Relaxed structures from a DFT study of PO adsorbed on Ni-terminated δ-Ni2Si(100) (axes b < a < c)

They can include metastable forms and reference structures, such as a clean host or a free molecule. Learned potentials proposed many of the starting structures, and made any amorphous part.

A slab (Ni48OPSi24), relaxed in rev-vdW-DF2 with the first 32 atoms held:
74
Lattice="10.2355 0 0 -0.551 10.2207 0 0 0 22.5" pbc="T T F"
Ni 0.311 1.679 6
Ni 7.85 4.234 6
Ni 5.154 6.789 6
Ni 2.457 9.344 6
Ni 4.737 0.949 6.646
Ni 2.041 3.504 6.646
Ni 9.58 6.059 6.646
Ni 6.883 8.614 6.646
Si 9.008 0.055 6.872
Si 6.311 2.61 6.872
Si 3.615 5.165 6.872
Si 0.918 7.72 6.872
Si 2.542 1.332 7.232
Si -0.155 3.887 7.232
Si 7.384 6.443 7.232
Si 4.687 8.998 7.232
Ni 8.507 2.226 7.459
Ni 5.81 4.782 7.459
Ni 3.114 7.337 7.459
Ni 0.417 9.892 7.459
Ni 6.777 0.401 8.104
Ni 4.081 2.956 8.104
Ni 1.384 5.511 8.104
Ni 8.923 8.067 8.104
Ni 0.762 2.154 8.508
Ni 8.3 4.709 8.508
Ni 5.604 7.264 8.508
Ni 2.907 9.819 8.508
Ni 9.268 0.329 9.154
Ni 6.571 2.884 9.154
Ni 3.874 5.439 9.154
Ni 1.178 7.994 9.154
Si 2.291 3.768 9.255
Si 7.143 8.889 9.343
Si 5 1.217 9.359
Si 9.833 6.336 9.359
Si 8.732 2.462 9.793
Si 6.046 5.022 9.784
Si 3.341 7.585 9.784
Si 0.64 10.129 9.793
Ni 2.775 1.574 9.915
Ni 0.075 4.133 9.915
Ni 7.62 6.694 9.932
Ni 4.925 9.246 9.932
Ni 7.196 0.841 10.545
Ni 4.525 3.372 10.541
Ni 1.775 5.978 10.541
Ni 9.339 8.509 10.545
Ni 7.889 4.284 11.037
Ni 5.191 6.829 11.05
Ni 2.505 9.386 11.037
Ni 0.345 1.714 11.074
Ni 2.033 3.495 11.449
Ni 4.697 0.949 11.602
Ni 9.582 6.018 11.602
Ni 6.866 8.596 11.573
Si 3.626 5.177 11.941
Si 2.509 1.311 12.238
Ni 8.459 2.204 12.223
Si -0.174 3.853 12.238
Ni 0.397 9.843 12.223
Si 6.215 2.522 12.308
Ni 5.812 4.737 12.259
Si 7.372 6.427 12.259
Ni 3.069 7.336 12.259
Si 0.835 7.619 12.308
Si 4.673 8.985 12.259
Si 8.397 10.212 12.272
Ni 6.743 0.353 12.908
Ni 3.944 3.001 12.938
Ni 1.436 5.377 12.938
Ni 8.877 8.03 12.908
P 2.738 4.24 14.234
O 2.756 4.259 15.726

A slab (Ni48OPSi24), relaxed in rev-vdW-DF2 with the first 32 atoms held:
74
Lattice="10.2355 0 0 -0.551 10.2207 0 0 0 22.5" pbc="T T F"
Ni 0.311 1.679 6
Ni 7.85 4.234 6
Ni 5.154 6.789 6
Ni 2.457 9.344 6
Ni 4.737 0.949 6.646
Ni 2.041 3.504 6.646
Ni 9.58 6.059 6.646
Ni 6.883 8.614 6.646
Si 9.008 0.055 6.872
Si 6.311 2.61 6.872
Si 3.615 5.165 6.872
Si 0.918 7.72 6.872
Si 2.542 1.332 7.232
Si -0.155 3.887 7.232
Si 7.384 6.443 7.232
Si 4.687 8.998 7.232
Ni 8.507 2.226 7.459
Ni 5.81 4.782 7.459
Ni 3.114 7.337 7.459
Ni 0.417 9.892 7.459
Ni 6.777 0.401 8.104
Ni 4.081 2.956 8.104
Ni 1.384 5.511 8.104
Ni 8.923 8.067 8.104
Ni 0.762 2.154 8.508
Ni 8.3 4.709 8.508
Ni 5.604 7.264 8.508
Ni 2.907 9.819 8.508
Ni 9.268 0.329 9.154
Ni 6.571 2.884 9.154
Ni 3.874 5.439 9.154
Ni 1.178 7.994 9.154
Si 4.991 1.211 9.24
Si 9.838 6.329 9.343
Si 2.299 3.786 9.357
Si 7.14 8.886 9.369
Si 8.74 2.469 9.783
Si 6.032 5.03 9.792
Si 3.341 7.565 9.787
Si 0.654 10.123 9.782
Ni 2.777 1.587 9.889
Ni 0.077 4.129 9.931
Ni 7.615 6.691 9.936
Ni 4.919 9.245 9.938
Ni 7.22 0.846 10.547
Ni 1.788 5.943 10.534
Ni 9.338 8.506 10.535
Ni 4.477 3.429 10.557
Ni 0.355 1.693 11.037
Ni 7.871 4.263 11.058
Ni 5.197 6.833 11.074
Ni 2.533 9.382 11.063
Ni 4.778 0.977 11.434
Ni 2.029 3.445 11.591
Ni 9.551 6.031 11.572
Ni 6.786 8.619 11.616
Si 6.321 2.591 12.098
Si 2.541 1.266 12.189
Ni 8.528 2.184 12.247
Ni 3.074 7.256 12.206
Ni 0.421 9.829 12.219
Si 8.439 10.186 12.16
Si -0.171 3.867 12.251
Ni 5.757 4.756 12.26
Si 3.528 5.029 12.316
Si 7.356 6.428 12.257
Si 0.846 7.617 12.287
Si 4.549 9.011 12.313
Ni 1.336 5.447 12.91
Ni 8.876 8.023 12.886
Ni 6.86 0.415 12.968
Ni 4.077 2.756 12.954
O 4.666 9.785 13.901
P 5.243 1.328 14.126

A slab (Ni48OPSi24), relaxed in rev-vdW-DF2 with the first 32 atoms held:
74
Lattice="10.2355 0 0 -0.551 10.2207 0 0 0 22.5" pbc="T T F"
Ni 0.311 1.679 6
Ni 7.85 4.234 6
Ni 5.154 6.789 6
Ni 2.457 9.344 6
Ni 4.737 0.949 6.646
Ni 2.041 3.504 6.646
Ni 9.58 6.059 6.646
Ni 6.883 8.614 6.646
Si 9.008 0.055 6.872
Si 6.311 2.61 6.872
Si 3.615 5.165 6.872
Si 0.918 7.72 6.872
Si 2.542 1.332 7.232
Si -0.155 3.887 7.232
Si 7.384 6.443 7.232
Si 4.687 8.998 7.232
Ni 8.507 2.226 7.459
Ni 5.81 4.782 7.459
Ni 3.114 7.337 7.459
Ni 0.417 9.892 7.459
Ni 6.777 0.401 8.104
Ni 4.081 2.956 8.104
Ni 1.384 5.511 8.104
Ni 8.923 8.067 8.104
Ni 0.762 2.154 8.508
Ni 8.3 4.709 8.508
Ni 5.604 7.264 8.508
Ni 2.907 9.819 8.508
Ni 9.268 0.329 9.154
Ni 6.571 2.884 9.154
Ni 3.874 5.439 9.154
Ni 1.178 7.994 9.154
Si 4.988 1.213 9.254
Si 9.84 6.334 9.344
Si 2.295 3.781 9.36
Si 7.146 8.883 9.36
Si 8.742 2.467 9.784
Si 6.038 5.03 9.784
Si 3.337 7.574 9.792
Si 0.642 10.128 9.792
Ni 2.771 1.578 9.915
Ni 0.081 4.139 9.933
Ni 7.622 6.691 9.933
Ni 4.921 9.24 9.915
Ni 7.222 0.817 10.541
Ni 4.472 3.423 10.541
Ni 1.801 5.954 10.545
Ni 9.342 8.506 10.545
Ni 0.351 1.729 11.037
Ni 7.888 4.274 11.049
Ni 5.201 6.831 11.037
Ni 2.49 9.38 11.074
Ni 4.729 0.941 11.448
Ni 2.043 3.463 11.602
Ni 9.563 6.041 11.573
Ni 6.842 8.614 11.602
Si 6.323 2.622 11.94
Si 2.523 1.298 12.239
Ni 3.094 7.288 12.223
Si 4.655 8.977 12.239
Ni 0.369 9.87 12.223
Ni 8.508 2.183 12.259
Si -0.167 3.872 12.259
Ni 5.766 4.781 12.259
Si 3.532 5.064 12.307
Si 7.37 6.43 12.259
Si 0.858 7.657 12.272
Si 8.361 10.187 12.307
Ni 6.641 0.447 12.938
Ni 4.133 2.822 12.938
Ni 1.338 5.475 12.908
Ni 8.889 8.019 12.908
P 5.438 1.688 14.234
O 5.462 1.713 15.726

A slab (Ni48OPSi24), relaxed in rev-vdW-DF2 with the first 32 atoms held:
74
Lattice="10.2355 0 0 -0.551 10.2207 0 0 0 22.5" pbc="T T F"
Ni 0.311 1.679 6
Ni 7.85 4.234 6
Ni 5.154 6.789 6
Ni 2.457 9.344 6
Ni 4.737 0.949 6.646
Ni 2.041 3.504 6.646
Ni 9.58 6.059 6.646
Ni 6.883 8.614 6.646
Si 9.008 0.055 6.872
Si 6.311 2.61 6.872
Si 3.615 5.165 6.872
Si 0.918 7.72 6.872
Si 2.542 1.332 7.232
Si -0.155 3.887 7.232
Si 7.384 6.443 7.232
Si 4.687 8.998 7.232
Ni 8.507 2.226 7.459
Ni 5.81 4.782 7.459
Ni 3.114 7.337 7.459
Ni 0.417 9.892 7.459
Ni 6.777 0.401 8.104
Ni 4.081 2.956 8.104
Ni 1.384 5.511 8.104
Ni 8.923 8.067 8.104
Ni 0.762 2.154 8.508
Ni 8.3 4.709 8.508
Ni 5.604 7.264 8.508
Ni 2.907 9.819 8.508
Ni 9.268 0.329 9.154
Ni 6.571 2.884 9.154
Ni 3.874 5.439 9.154
Ni 1.178 7.994 9.154
Si 4.972 1.197 9.214
Si 2.285 3.788 9.382
Si 9.843 6.337 9.387
Si 7.154 8.874 9.383
Si 8.761 2.479 9.749
Si 6.049 5.049 9.75
Si 3.354 7.563 9.811
Si 0.63 10.145 9.811
Ni 2.76 1.588 9.914
Ni 4.931 9.23 9.914
Ni 0.089 4.141 9.967
Ni 7.624 6.7 9.967
Ni 1.8 5.952 10.548
Ni 9.341 8.505 10.548
Ni 7.325 0.777 10.574
Ni 4.427 3.522 10.573
Ni 7.914 4.301 10.968
Ni 0.239 1.746 11.113
Ni 5.224 6.721 11.113
Ni 2.465 9.352 11.068
Ni 4.694 0.903 11.4
Si 6.298 2.595 11.53
Ni 2.073 3.439 11.649
Ni 9.565 6.044 11.628
Ni 6.816 8.644 11.65
Ni 3.109 7.272 12.224
Ni 0.352 9.884 12.224
Si 8.874 0.055 12.346
Si 2.553 1.284 12.258
Si -0.151 3.871 12.312
Si 3.621 5.032 12.345
Si 7.367 6.447 12.313
Si 0.866 7.666 12.31
Si 4.638 9.007 12.258
Ni 8.372 2.312 12.486
Ni 5.902 4.651 12.486
Ni 1.392 5.472 12.908
Ni 8.883 8.073 12.908
Ni 6.551 0.565 12.965
Ni 4.255 2.739 12.963
P 6.813 3.14 13.925
O 5.704 1.967 14.242

A slab (Ni48OPSi24), relaxed in rev-vdW-DF2 with the first 32 atoms held:
74
Lattice="10.2355 0 0 -0.551 10.2207 0 0 0 22.5" pbc="T T F"
Ni 0.311 1.679 6
Ni 7.85 4.234 6
Ni 5.154 6.789 6
Ni 2.457 9.344 6
Ni 4.737 0.949 6.646
Ni 2.041 3.504 6.646
Ni 9.58 6.059 6.646
Ni 6.883 8.614 6.646
Si 9.008 0.055 6.872
Si 6.311 2.61 6.872
Si 3.615 5.165 6.872
Si 0.918 7.72 6.872
Si 2.542 1.332 7.232
Si -0.155 3.887 7.232
Si 7.384 6.443 7.232
Si 4.687 8.998 7.232
Ni 8.507 2.226 7.459
Ni 5.81 4.782 7.459
Ni 3.114 7.337 7.459
Ni 0.417 9.892 7.459
Ni 6.777 0.401 8.104
Ni 4.081 2.956 8.104
Ni 1.384 5.511 8.104
Ni 8.923 8.067 8.104
Ni 0.762 2.154 8.508
Ni 8.3 4.709 8.508
Ni 5.604 7.264 8.508
Ni 2.907 9.819 8.508
Ni 9.268 0.329 9.154
Ni 6.571 2.884 9.154
Ni 3.874 5.439 9.154
Ni 1.178 7.994 9.154
Si 2.291 3.768 9.254
Si 7.143 8.889 9.343
Si 5 1.217 9.36
Si 9.833 6.336 9.36
Si 8.732 2.462 9.792
Si 6.046 5.023 9.784
Si 3.342 7.585 9.784
Si 0.64 10.129 9.792
Ni 2.775 1.575 9.916
Ni 0.075 4.133 9.916
Ni 7.62 6.694 9.933
Ni 4.926 9.247 9.933
Ni 7.197 0.841 10.545
Ni 4.526 3.372 10.541
Ni 1.775 5.978 10.541
Ni 9.339 8.509 10.545
Ni 7.89 4.284 11.037
Ni 5.192 6.83 11.049
Ni 2.505 9.387 11.037
Ni 0.345 1.714 11.074
Ni 2.033 3.496 11.449
Ni 4.697 0.949 11.602
Ni 9.582 6.018 11.602
Ni 6.867 8.597 11.573
Si 3.627 5.178 11.937
Si 2.509 1.313 12.239
Ni 8.459 2.205 12.223
Si -0.172 3.854 12.239
Ni 0.398 9.844 12.223
Si 6.215 2.522 12.307
Ni 5.812 4.738 12.258
Si 7.373 6.428 12.259
Ni 3.07 7.336 12.258
Si 0.836 7.62 12.307
Si 4.673 8.986 12.259
Si 8.397 10.212 12.273
Ni 6.744 0.354 12.908
Ni 3.945 3.003 12.938
Ni 1.438 5.378 12.938
Ni 8.878 8.031 12.908
P 2.755 4.258 14.235
O 2.805 4.311 15.725
